Relaxed crystal structures

YAg3 (Pmmn), relaxed in r2SCAN:
{"group": "Pmmn", "origin": 2, "cell": {"a": 4.996, "b": 6.177, "c": 5.206}, "sites": [["Ag", "2a", 0.25, 0.25, 0.1858], ["Ag", "4e", 0.25, 0.0054, 0.6583], ["Y", "2b", 0.25, 0.75, 0.1517]]}

MgAg3 (P4/mmm), relaxed in r2SCAN:
{"group": "P4/mmm", "cell": {"a": 4.111, "c": 12.394}, "sites": [["Mg", "1a", 0, 0, 0], ["Mg", "2h", 0.5, 0.5, 0.3317], ["Ag", "1c", 0.5, 0.5, 0], ["Ag", "2g", 0, 0, 0.3349], ["Ag", "4i", 0, 0.5, 0.1667], ["Ag", "2e", 0, 0.5, 0.5]]}

MgAg3 (R-3m), relaxed in r2SCAN:
{"group": "R-3m", "cell": {"a": 5.825, "c": 21.384}, "sites": [["Mg", "3a", 0, 0, 0], ["Mg", "6c", 0, 0, 0.2209], ["Ag", "9e", 0.5, 0, 0], ["Ag", "18h", 0.4994, 0.5006, 0.2226]]}

CaAg3 (P63/mmc), relaxed in r2SCAN:
{"group": "P6_3/mmc", "cell": {"a": 6.276, "c": 4.877}, "sites": [["Ca", "2c", "1/3", "2/3", 0.25], ["Ag", "6h", 0.8459, 0.6918, 0.25]]}

MgAg3 (Pmmn), relaxed in r2SCAN:
{"group": "Pmmn", "origin": 2, "cell": {"a": 4.762, "b": 5.799, "c": 5.055}, "sites": [["Ag", "2a", 0.25, 0.25, 0.1681], ["Ag", "4e", 0.25, 0.0005, 0.6659], ["Mg", "2b", 0.25, 0.75, 0.1626]]}
